Relaxed surfaces of LaI (P63/mmc)

Miller indices refer to the conventional cell with roughly a = 3.9 Å, c = 9.7 Å. A slab's termination, or an adsorbate's site, needn't be the most stable one. Unless it was free, the lattice is the bulk crystal's, which may come from another functional.

A (0001) slab (8 I and 8 La atoms), relaxed in r2SCAN+rVV10:
16
Lattice="3.9449 0 0 0 6.8328 0 0 0 35.1055" pbc="T T F"
I 1.972 1.196 7.832
La 0 0.103 10.218
La 1.972 3.297 10.268
I 0 2.266 12.718
I 1.972 5.688 12.651
La 1.972 3.43 15.121
La 0 6.804 15.108
I 1.972 1.131 17.54
I 0 4.548 17.565
La 0 0.013 19.985
La 1.972 3.387 19.997
I 1.972 5.683 22.387
I 0 2.272 22.454
La 0 6.713 24.838
La 1.972 3.519 24.887
I 0 4.612 27.274

A (10-12) slab (12 I and 12 La atoms), relaxed in r2SCAN+rVV10:
24
Lattice="3.9449 0 0 0 11.8917 0 0 0 30.5527" pbc="T T F"
I 1.972 1.417 7.684
La 0 3.907 8.474
I 1.972 6.672 8.476
La 1.972 9.928 8.455
I 0 11.313 10.646
La 1.972 2.089 11.021
La 0 8.016 10.961
I 0 4.734 11.554
I 1.972 9.296 13.389
La 0 0.047 13.91
La 1.972 5.995 13.921
I 1.972 2.707 14.33
I 0 7.335 16.223
La 0 4.047 16.632
La 1.972 9.995 16.643
I 0 0.747 17.163
I 1.972 5.309 18.999
La 0 7.953 19.532
La 1.972 2.026 19.592
I 1.972 10.622 19.907
La 0 0.115 22.097
I 0 3.371 22.077
La 1.972 6.135 22.079
I 0 8.626 22.868

A (10-10) slab (10 I and 10 La atoms), relaxed in r2SCAN+rVV10:
20
Lattice="3.9449 0 0 0 9.7327 0 0 0 31.5832" pbc="T T F"
I 0 7.3 7.701
La 1.972 4.989 9.139
La 1.972 9.61 9.139
I 0 2.433 9.926
I 1.972 7.3 11.309
La 0 0.016 12.355
La 0 4.851 12.355
I 1.972 2.433 13.497
I 0 7.3 14.667
La 1.972 0 15.792
La 1.972 4.866 15.792
I 0 2.433 16.916
I 1.972 7.3 18.087
La 0 4.882 19.228
La 0 9.717 19.228
I 1.972 2.433 20.274
I 0 7.3 21.657
La 1.972 0.123 22.445
La 1.972 4.743 22.445
I 0 2.433 23.882

A (10-11) slab (20 I and 20 La atoms), relaxed in r2SCAN+rVV10:
40
Lattice="3.9449 0 0 0 20.6299 0 0 0 31.7578" pbc="T T F"
La 0 20.494 8.046
I 0 17.424 8.919
I 1.972 7.399 9.066
I 0 12.159 9.539
I 1.972 2.042 9.562
La 0 4.735 9.642
La 1.972 14.77 9.639
La 1.972 19.484 10.944
La 0 9.136 11.165
I 1.972 16.459 12.351
I 0 6.173 12.465
La 1.972 3.491 12.627
La 0 13.748 12.585
I 0 0.795 12.872
I 1.972 11.08 12.937
La 0 18.369 14.244
La 1.972 8.075 14.311
I 1.972 4.993 15.64
I 0 15.303 15.56
La 0 2.329 15.879
La 1.972 12.644 15.879
I 1.972 20.294 16.117
I 0 9.984 16.198
La 1.972 17.212 17.447
La 0 6.918 17.513
I 1.972 14.207 18.82
I 0 3.862 18.886
La 1.972 1.166 19.131
La 0 11.539 19.173
I 0 19.115 19.293
I 1.972 8.828 19.407
La 0 16.151 20.593
La 1.972 5.803 20.814
La 1.972 10.517 22.119
La 0 20.552 22.116
I 1.972 2.615 22.196
I 0 13.128 22.218
I 1.972 17.889 22.692
I 0 7.863 22.839
La 0 4.793 23.712

A (20-21) slab (28 I and 28 La atoms), relaxed in r2SCAN+rVV10:
56
Lattice="3.9449 0 0 0 39.526 0 0 0 27.4174" pbc="T T F"
I 0 26.888 7.726
I 1.972 7.503 7.865
La 0 39.516 7.994
La 1.972 24.362 8.848
La 0 4.972 8.851
I 1.972 2.327 9.219
I 0 21.763 9.272
I 0 36.624 9.335
La 1.972 28.994 9.462
La 0 9.5 9.717
I 1.972 17.044 9.7
La 1.972 34.156 10.438
I 0 31.474 10.567
La 0 14.548 10.763
I 1.972 11.87 10.98
La 1.972 38.933 11.02
I 1.972 26.406 11.274
I 0 6.82 11.42
La 0 19.1 11.465
La 1.972 4.226 11.996
La 0 23.862 11.958
I 0 1.596 12.648
La 0 28.681 12.66
I 1.972 21.339 12.807
La 1.972 9.024 12.883
I 1.972 36.161 12.929
I 0 16.434 13.323
La 0 33.527 13.544
La 1.972 13.813 13.873
I 1.972 30.906 14.095
I 0 11.18 14.489
La 0 38.316 14.535
I 0 26.001 14.61
I 1.972 6.218 14.769
La 1.972 18.659 14.758
La 0 3.588 15.421
La 1.972 23.478 15.46
I 1.972 0.994 15.998
La 1.972 28.241 15.952
I 0 20.934 16.143
La 0 8.407 16.397
I 0 35.471 16.437
La 1.972 32.793 16.654
I 1.972 15.866 16.851
La 0 13.185 16.979
I 0 30.296 17.717
La 1.972 37.841 17.7
La 0 18.346 17.955
I 1.972 10.717 18.082
I 1.972 25.577 18.145
I 0 5.487 18.199
La 1.972 2.843 18.567
La 0 22.978 18.569
La 1.972 7.825 19.423
I 0 0.311 19.553
I 1.972 20.453 19.691

A (30-32) slab (20 I and 20 La atoms), relaxed in r2SCAN+rVV10:
40
Lattice="3.9449 0 0 0 29.987 0 0 0 26.7284" pbc="T T F"
I 0 6.373 7.593
La 1.972 3.782 8.554
La 0 18.946 8.613
I 0 1.163 8.821
I 1.972 26.428 8.953
La 1.972 8.372 9.454
I 0 15.981 9.77
La 0 23.876 9.857
I 1.972 21.203 9.982
I 0 10.781 10.713
La 1.972 13.47 10.75
La 0 28.359 10.846
I 1.972 5.675 11.1
La 0 3.093 11.628
La 1.972 18.166 11.585
I 1.972 0.522 12.324
I 0 25.582 12.536
La 0 7.859 12.625
La 1.972 22.93 12.929
I 1.972 15.332 13.362
I 0 20.24 13.366
La 0 12.641 13.8
La 1.972 27.713 14.104
I 1.972 9.989 14.192
I 0 5.062 14.404
La 1.972 2.491 15.101
La 0 17.406 15.143
I 0 29.897 15.628
La 1.972 7.212 15.883
La 0 22.102 15.979
I 1.972 24.791 16.016
I 0 14.368 16.746
La 1.972 11.695 16.871
I 1.972 19.591 16.959
La 0 27.2 17.275
I 0 9.144 17.775
I 1.972 4.422 17.908
La 1.972 16.626 18.116
La 0 1.802 18.174
I 1.972 29.198 19.136

A (30-31) slab (20 I and 20 La atoms), relaxed in r2SCAN+rVV10 with the first 15 atoms held:
40
Lattice="3.9449 0 0 1.9725 29.3974 0 0 0 27.5163" pbc="T T F"
I 3.945 21.221 11.779
La 3.945 4.039 12.062
I 1.972 16.255 12.344
La 3.945 8.873 12.627
I 1.972 1.49 12.91
La 3.945 13.706 13.193
I 1.972 25.922 13.475
La 3.945 18.54 13.758
I 1.972 11.157 14.041
La 3.945 23.373 14.324
I 3.945 6.191 14.606
La 3.945 28.206 14.889
I 1.972 20.824 15.172
La 1.972 3.642 15.455
I 3.945 15.858 15.738
I 3.945 7.023 7.687
La 3.945 28.955 8.341
La 1.972 4.561 8.844
I 3.945 16.703 8.811
I 3.945 1.961 9.421
La 1.972 9.118 9.412
I 3.945 26.166 9.875
La 1.972 14.216 9.957
I 3.945 11.583 10.439
La 1.972 18.845 10.529
La 1.972 23.775 11.138
I 1.972 6.574 11.283
La 1.972 28.587 11.408
La 1.972 8.503 15.921
I 3.945 1.11 16.219
La 1.972 13.234 16.41
La 1.972 18.239 16.985
I 3.945 25.529 17.048
La 1.972 22.881 17.55
I 3.945 10.723 17.557
I 1.972 5.816 18.118
La 1.972 27.99 18.122
La 3.945 3.229 18.582
I 3.945 20.387 18.697
I 1.972 0.762 19.791

A (20-23) slab (28 I and 28 La atoms), relaxed in r2SCAN+rVV10:
56
Lattice="3.9449 0 0 0 43.9978 0 0 0 26.2204" pbc="T T F"
La 0 43.863 7.945
I 0 35.403 8.209
I 0 40.691 8.35
I 1.972 13.584 8.434
I 1.972 18.9 8.673
La 1.972 37.973 8.696
La 0 16.159 8.935
La 0 32.124 9.392
La 1.972 10.289 9.583
I 1.972 1.734 9.823
I 0 23.588 9.819
I 0 28.879 9.855
I 1.972 7.062 10
La 1.972 26.146 10.322
La 0 4.361 10.364
La 1.972 42.389 10.631
La 0 20.333 10.978
I 1.972 33.808 11.36
La 0 36.509 11.432
I 0 11.904 11.6
La 1.972 14.599 11.66
I 1.972 39.221 11.661
I 0 17.259 11.925
La 1.972 30.554 12.142
La 0 8.669 12.291
I 0 43.963 12.863
I 1.972 21.999 12.997
La 1.972 2.714 13.11
La 0 24.713 13.11
I 1.972 27.427 13.223
I 0 5.463 13.358
La 0 40.758 13.929
La 1.972 18.872 14.079
I 0 32.167 14.295
I 1.972 10.205 14.56
La 1.972 34.827 14.561
I 0 37.522 14.62
La 0 12.918 14.788
I 1.972 15.618 14.86
La 0 29.094 15.242
La 1.972 7.038 15.589
La 0 1.068 15.856
La 1.972 23.281 15.898
I 1.972 42.365 16.22
I 1.972 3.694 16.397
I 0 20.547 16.366
I 0 25.838 16.402
La 1.972 39.137 16.637
La 0 17.302 16.829
La 0 33.267 17.285
La 1.972 11.453 17.524
I 1.972 30.526 17.547
I 1.972 35.842 17.787
I 0 8.735 17.87
I 0 14.023 18.011
La 0 5.563 18.276

A (20-21) slab (14 I and 14 La atoms), relaxed in r2SCAN+rVV10 with the first 9 atoms held:
28
Lattice="3.9449 0 0 1.9725 19.763 0 0 0 27.2771" pbc="T T F"
La 1.972 4.203 12.026
I 3.945 1.609 12.727
La 1.972 8.996 12.867
I 3.945 16.382 13.008
La 1.972 13.789 13.709
I 3.945 11.195 14.41
La 1.972 18.582 14.55
I 1.972 6.205 14.69
La 3.945 3.612 15.391
I 1.972 7.422 7.821
La 1.972 19.713 8.053
La 3.945 4.903 8.842
I 1.972 2.28 9.276
I 1.972 16.844 9.426
La 3.945 9.411 9.663
La 3.945 14.392 10.549
I 1.972 11.776 10.871
La 3.945 19.164 11.095
I 3.945 6.774 11.394
I 1.972 1.04 16.009
La 3.945 8.433 16.133
I 1.972 15.777 16.555
La 3.945 13.098 16.904
La 3.945 18.179 17.762
I 1.972 10.535 17.906
I 3.945 5.629 18.175
La 1.972 3.019 18.489
I 3.945 0.486 19.553

A (31-40) slab (22 I and 22 La atoms), relaxed in r2SCAN+rVV10:
44
Lattice="9.7327 0 0 0 14.2236 0 0 0 26.3787" pbc="T T F"
I 7.3 13.535 7.703
I 7.3 3.259 8.592
I 2.433 9.347 8.818
La 0.016 11.626 8.85
La 4.85 11.626 8.85
I 7.3 7.165 9.519
La 4.995 1.013 9.61
La 9.604 1.013 9.61
I 2.433 13.226 10.097
La 5.017 4.856 10.479
La 9.582 4.856 10.479
I 2.433 2.801 10.729
I 7.3 10.985 10.777
La 4.884 8.804 11.322
La 9.715 8.804 11.322
I 7.3 0.502 11.748
I 2.433 6.548 11.698
La 4.869 12.567 12.36
La 9.731 12.567 12.36
I 7.3 4.322 12.59
I 2.433 10.372 12.876
La 0 2.188 13.189
La 4.866 2.188 13.189
I 7.3 8.228 13.503
I 2.433 0.055 13.788
La 0.002 6.033 14.018
La 4.864 6.033 14.018
I 2.433 3.875 14.631
I 7.3 12.052 14.681
La 0.018 9.796 15.057
La 4.848 9.796 15.057
I 7.3 1.575 15.65
I 2.433 7.615 15.602
La 0.151 13.745 15.9
La 4.716 13.745 15.9
I 7.3 5.374 16.282
La 0.128 3.363 16.769
La 4.738 3.363 16.769
I 2.433 11.435 16.86
La 4.882 6.975 17.528
La 9.717 6.975 17.528
I 7.3 9.253 17.561
I 2.433 1.118 17.786
I 2.433 5.065 18.675

A (10-11) slab (10 I and 10 La atoms), relaxed in r2SCAN+rVV10 with the first 8 atoms held:
20
Lattice="3.9449 0 0 1.9725 10.3149 0 0 0 30.4147" pbc="T T F"
I 3.945 6.133 12.387
La 1.972 3.46 12.655
I 3.945 0.787 12.924
La 1.972 8.052 14.267
I 1.972 5.002 15.61
La 3.945 2.329 15.879
I 3.945 9.971 16.148
La 3.945 6.92 17.491
La 1.972 10.192 8.048
I 1.972 7.156 8.944
I 1.972 1.946 9.639
La 3.945 4.569 9.631
La 3.945 9.159 10.975
I 3.945 3.897 18.859
La 1.972 1.205 19.152
I 1.972 8.828 19.326
La 1.972 5.86 20.648
La 3.945 0.073 22.089
I 1.972 2.708 22.214
I 3.945 7.687 22.704

A (30-32) slab (20 I and 20 La atoms), relaxed in r2SCAN+rVV10 with the first 16 atoms held:
40
Lattice="3.9449 0 0 0 29.987 0 0 0 27.2828" pbc="T T F"
I 0 6.589 11.701
I 1.972 11.586 11.701
La 1.972 3.96 12.255
La 0 18.953 12.255
I 0 1.331 12.81
I 1.972 26.32 12.81
La 1.972 8.698 13.364
La 0 23.692 13.364
I 0 16.065 13.919
I 1.972 21.063 13.919
La 1.972 13.437 14.473
La 0 28.43 14.473
I 1.972 5.81 15.027
I 0 10.808 15.027
La 0 3.181 15.582
La 1.972 18.175 15.582
La 0 29.944 8.043
I 1.972 7.456 8.242
La 0 4.851 9.082
La 1.972 19.621 9.211
I 0 27.001 9.252
I 1.972 2.207 9.401
La 0 9.365 10.201
La 1.972 24.497 10.229
I 1.972 16.701 10.419
I 0 21.883 10.505
La 1.972 29.212 11.049
La 0 14.186 11.37
I 1.972 0.579 16.054
I 0 25.511 16.322
La 1.972 22.813 16.524
La 0 7.966 16.609
I 1.972 15.265 17.411
I 0 20.212 17.424
La 0 12.635 17.576
La 1.972 27.846 17.657
I 0 5.04 18.475
I 1.972 10.006 18.476
La 1.972 2.416 18.642
I 0 29.814 19.561
